Trigonal Hg2SbI from first principles

This crystal was modelled from Hg2AsCl (P3m1; itself a randomly generated crystal) by replacing Cl by I, then replacing As by Sb.

Method
PBEsol: plane-wave DFT (VASP), gave the structure
SevenNet-0: machine-learned potential, relaxed for itself

Computing times, on virtual CPUs of a shared server
Method | k-points | One run
PBEsol (VASP) | 11×11×5 | 3.2 min on 1 CPU
r2SCAN (VASP) | 11×11×5 | 12 min on 1 CPU
SevenNet-0 | n/a | under 1 s on 1 CPU
One run is the wall time to compute the 4-atom cell from scratch, at fixed geometry with those k-points, plus any analysis of its bands, orbitals and charges, which differs between methods.

A machine-learned potential finds that this structure, once disturbed, distorts and gains at least 81 meV per atom. The density of states is a broadened average over interpolated bands, and can be 20% or more from the value at the Fermi level itself. The formation energy's elemental references include the I2 molecule. The Fermi velocity is from interpolated bands, which at times puts it 10 to 20% too low.

Properties
Property | PBEsol | SevenNet-0
Formation energy (eV/atom) | −0.087 | −0.092
Volume per atom (Å³) | 32.08 | 34.14
Density of states at E_F (states/eV per atom) | 0.38 | n/a
Mean Fermi velocity (10⁵ m/s) | 6.8 | n/a

It has no band gap in PBEsol.

Stability
At 0 K, SevenNet-0 finds it unstable against strain.

Structure
The crystal is trigonal (P3m1). Its primitive cell in POSCAR format:
Hg2SbI
1.0
4.3353 0 0
-2.1676 3.7544 0
0 0 7.8844
I Sb Hg
1 1 2
Direct
0 0 0.0011
0.3333 0.6667 0.4542
0 0 0.6379
0.6667 0.3333 0.2554